Relaxed structures: La3Pd2CuAl3

In La3Pd2CuAl3, one La atom in 9 was replaced by Y, Zr or Gd. All runs used one cell of 27 atoms, in which the atoms and the lattice relaxed.

La3Pd2CuAl3 (P31m), relaxed in PBEsol:
{"group": "P31m", "cell": {"a": 7.23, "c": 4.182}, "sites": [["Al", "3c", 0, 0.226, 0.5], ["Cu", "1a", 0, 0, 0.0005], ["La", "3c", 0, 0.5821, 0.9998], ["Pd", "2b", "1/3", "2/3", 0.5001]]}

Y substituting for La in La3Pd2CuAl3 (P31m), 1 in 9, relaxed in PBEsol:
27
Lattice="7.1777 0 4.16 -3.5885 6.2716 4.1593 -3.5885 -6.2716 4.1593" pbc="T T T"
Al 0.829 -1.416 2.051
Al -1.611 0 2.073
Al 0.829 1.416 2.051
La 3.009 0 4.13
La -1.49 -2.618 4.162
Cu 0.002 0 4.156
La -1.49 2.618 4.162
Pd -0.011 -4.214 6.197
Pd 3.589 -2.086 6.242
Al 0.818 -1.41 6.242
Al 0.818 1.41 6.242
Pd 3.589 2.086 6.242
Pd -0.011 4.214 6.197
Pd -3.595 -2.066 6.276
Al -1.647 0 6.298
Pd -3.595 2.066 6.276
La 2.082 -3.647 8.318
La -1.504 -2.615 8.321
Y -4.249 0 8.318
Cu 0.036 0 8.328
La 3.026 0 8.35
La -1.504 2.615 8.321
La 2.082 3.647 8.318
Al -1.645 0 10.349
Al 0.828 -1.41 10.425
Al 0.828 1.41 10.425
Cu -0.002 0 12.469

Zr substituting for La in La3Pd2CuAl3 (P31m), 1 in 9, relaxed in PBEsol:
27
Lattice="7.159 0 4.1197 -3.5825 6.2685 4.1251 -3.5825 -6.2685 4.1251" pbc="T T T"
Al 0.846 -1.41 2.003
Al -1.596 0 2.045
Al 0.846 1.41 2.003
La -1.485 -2.598 4.133
Cu 0.014 0 4.118
La 3.006 0 4.088
La -1.485 2.598 4.133
Pd -0.042 -4.286 6.075
Pd -0.042 4.286 6.075
Pd 3.591 -2.095 6.189
Al 0.811 -1.401 6.192
Al 0.811 1.401 6.192
Pd 3.591 2.095 6.189
Pd -3.613 -2.008 6.29
Al -1.684 0 6.322
Pd -3.613 2.008 6.29
La 2.067 -3.642 8.236
La -1.498 -2.625 8.249
Cu -7.143 0 8.233
Zr -4.333 0 8.246
La -1.498 2.625 8.249
La 2.067 3.642 8.236
Cu 0.072 0 8.265
La 3.044 0 8.283
Al -1.679 0 10.198
Al 0.849 -1.393 10.355
Al 0.849 1.393 10.355

Gd substituting for La in La3Pd2CuAl3 (P31m), 1 in 9, spin-polarized, relaxed in PBEsol:
27
Lattice="7.1873 0 4.1669 -3.5934 6.2634 4.1665 -3.5934 -6.2634 4.1665" pbc="T T T"
Al 0.828 -1.414 2.06
Al -1.616 0 2.078
Al 0.828 1.414 2.06
La 3.01 0 4.145
La -1.496 -2.617 4.169
Cu 0.001 0 4.163
La -1.496 2.617 4.169
Pd -0.008 -4.205 6.217
Pd -0.008 4.205 6.217
Pd -3.6 -2.064 6.279
Pd 3.593 -2.084 6.252
Al 0.816 -1.411 6.252
Al -1.646 0 6.296
Al 0.816 1.411 6.252
Pd -3.6 2.064 6.279
Pd 3.593 2.084 6.252
La 2.086 -3.644 8.333
La -1.505 -2.612 8.335
Gd -4.236 0 8.333
Cu 0.027 0 8.34
La -1.505 2.612 8.335
La 2.086 3.644 8.333
La 3.022 0 8.356
Al 0.826 -1.409 10.438
Al -1.644 0 10.378
Al 0.826 1.409 10.438
Cu 0.005 0 12.492
